Relaxed crystal structures

Cu2HgSiTe4 (Pmn21), relaxed in r2SCAN+rVV10:
{"group": "Pmn2_1", "cell": {"a": 8.58, "b": 7.303, "c": 7.031}, "sites": [["Cu", "4b", 0.2516, 0.328, 0], ["Hg", "2a", 0, 0.8476, 0.0005], ["Si", "2a", 0, 0.1736, 0.4949], ["Te", "2a", 0, 0.8383, 0.4009], ["Te", "2a", 0, 0.2064, 0.8561], ["Te", "4b", 0.2331, 0.3456, 0.3627]]}

Cu2ZnGeTe4 (Pc), relaxed in r2SCAN+rVV10:
{"group": "Pn", "cell": {"a": 8.431, "b": 7.289, "c": 6.961, "beta": 90.04}, "sites": [["Cu", "2a", 0.25, 0.3315, 0], ["Zn", "2a", 0.7465, 0.3275, -0.0022], ["Cu", "2a", -0.0007, 0.8396, -0.0039], ["Ge", "2a", -0.0008, 0.169, 0.4962], ["Te", "2a", 0.992, 0.8332, 0.3636], ["Te", "2a", 0.0051, 0.1689, 0.874], ["Te", "2a", 0.2552, 0.3323, 0.3661], ["Te", "2a", 0.7428, 0.3389, 0.3771]]}

BaCu2GeTe4 (Ama2), relaxed in r2SCAN+rVV10:
{"group": "Ama2", "cell": {"a": 11.611, "b": 11.42, "c": 7.249}, "sites": [["Ba", "4a", 0, 0, 0], ["Ge", "4b", 0.25, 0.1896, 0.5383], ["Cu", "8c", 0.1321, 0.3223, 0.0615], ["Te", "4b", 0.25, 0.3666, 0.7629], ["Te", "4b", 0.25, -0.0014, 0.7304], ["Te", "8c", 0.0632, 0.2011, 0.3445]]}

BaCu2GeTe4 (Cc), no spin, relaxed in r2SCAN+rVV10:
{"group": "Aa", "cell": {"a": 11.814, "b": 11.872, "c": 6.875, "beta": 89.92}, "sites": [["Ba", "4a", 0, 0.0053, 0], ["Ge", "4a", 0.2394, 0.2384, 0.4948], ["Cu", "4a", 0.2646, 0.3819, 0.1004], ["Cu", "4a", 0.3776, 0.2513, -0.1058], ["Te", "4a", 0.2503, 0.4142, 0.7318], ["Te", "4a", 0.2486, 0.0781, 0.7527], ["Te", "4a", 0.0776, 0.2579, 0.2383], ["Te", "4a", 0.4167, 0.2455, 0.2636]]}

BaCu2SiTe4 (Cc), relaxed in r2SCAN+rVV10:
{"group": "Aa", "cell": {"a": 11.76, "b": 11.85, "c": 6.817, "beta": 90.02}, "sites": [["Ba", "4a", 0, 0.006, 0], ["Si", "4a", 0.2417, 0.2387, 0.5013], ["Cu", "4a", 0.2607, 0.3789, 0.1068], ["Cu", "4a", 0.3774, 0.2499, -0.0985], ["Te", "4a", 0.2498, 0.4094, 0.7313], ["Te", "4a", 0.2485, 0.0801, 0.7478], ["Te", "4a", 0.0818, 0.2537, 0.2542], ["Te", "4a", 0.414, 0.242, 0.2761]]}

RbCu2VTe4 (Ama2), relaxed in r2SCAN+rVV10:
{"group": "Ama2", "cell": {"a": 8.04, "b": 20.029, "c": 5.88}, "sites": [["Rb", "4b", 0.25, 0.8138, 0.25], ["V", "4b", 0.25, 0.1041, 0.0098], ["Cu", "4a", 0, 0, -0.0014], ["Cu", "4b", 0.25, 0.1059, 0.51], ["Te", "4b", 0.25, 0.2078, 0.2484], ["Te", "4b", 0.25, 1.0007, 0.2666], ["Te", "8c", 0.5075, 0.1071, 0.764]]}

CsCu2VTe4 (Ama2), relaxed in r2SCAN+rVV10:
{"group": "Ama2", "cell": {"a": 8.107, "b": 20.501, "c": 5.918}, "sites": [["Cs", "4b", 0.25, 0.813, 0.25], ["V", "4b", 0.25, 0.1013, 0.0075], ["Cu", "4a", 0, 0, -0.0015], ["Cu", "4b", 0.25, 0.1027, 0.5082], ["Te", "4b", 0.25, 0.2019, 0.2474], ["Te", "4b", 0.25, 1.0004, 0.2626], ["Te", "8c", 0.5049, 0.1043, 0.7625]]}

KCu2VTe4 (Ama2), relaxed in r2SCAN+rVV10:
{"group": "Ama2", "cell": {"a": 8.019, "b": 19.721, "c": 5.841}, "sites": [["K", "4b", 0.25, 0.8134, 0.25], ["V", "4b", 0.25, 0.1056, 0.0137], ["Cu", "4a", 0, 0, 0.0021], ["Cu", "4b", 0.25, 0.1077, 0.5137], ["Te", "4b", 0.25, 0.2115, 0.2513], ["Te", "4b", 0.25, 0.0004, 0.272], ["Te", "8c", 0.5087, 0.1088, 0.7674]]}

CsCu2VTe4 (C2), relaxed in r2SCAN+rVV10:
{"group": "C2", "cell": {"a": 20.433, "b": 5.895, "c": 8.12, "beta": 94.6}, "sites": [["Cs", "4c", 0.1893, 0.25, 0.7903], ["V", "4c", 0.1019, 0.0072, 0.2725], ["Cu", "2a", 0, -0.0028, 0], ["Cu", "2b", 0, 0.0006, 0.5], ["Cu", "4c", 0.1038, 0.5075, 0.2712], ["Te", "4c", 0.2036, 0.2454, 0.3023], ["Te", "4c", 0.0004, 0.2631, 0.2492], ["Te", "4c", 0.1039, 0.761, 0.5264], ["Te", "4c", 0.106, 0.7626, 0.017]]}

TlCu2VTe4 (Cc), relaxed in r2SCAN+rVV10:
{"group": "Aa", "cell": {"a": 8.1, "b": 19.597, "c": 5.767, "beta": 89.82}, "sites": [["Tl", "4a", 0.22, 0.8083, 0.25], ["V", "4a", 0.3051, 0.1045, 0.0272], ["Cu", "4a", 0.0518, 0.0024, 0.0202], ["Cu", "4a", 0.3049, 0.1082, 0.5275], ["Te", "4a", 0.3153, 0.213, 0.2627], ["Te", "4a", 0.3019, -0.0013, 0.2888], ["Te", "4a", 0.5643, 0.1064, 0.7806], ["Te", "4a", 0.0487, 0.1127, 0.7855]]}

TlCu2TaTe4 (C2), relaxed in r2SCAN+rVV10:
{"group": "C2", "cell": {"a": 19.874, "b": 5.87, "c": 8.177, "beta": 89.87}, "sites": [["Tl", "4c", 0.1892, 0.24, 0.6619], ["Ta", "4c", 0.1054, 0.0097, 0.248], ["Cu", "2a", 0, -0.0051, 0], ["Cu", "2b", 0, 0.0081, 0.5], ["Cu", "4c", 0.1059, 0.5091, 0.2501], ["Te", "4c", 0.2146, 0.2616, 0.2509], ["Te", "4c", -0.0037, 0.2716, 0.2474], ["Te", "4c", 0.1064, 0.7567, 0.5139], ["Te", "4c", 0.109, 0.7538, -0.0127]]}
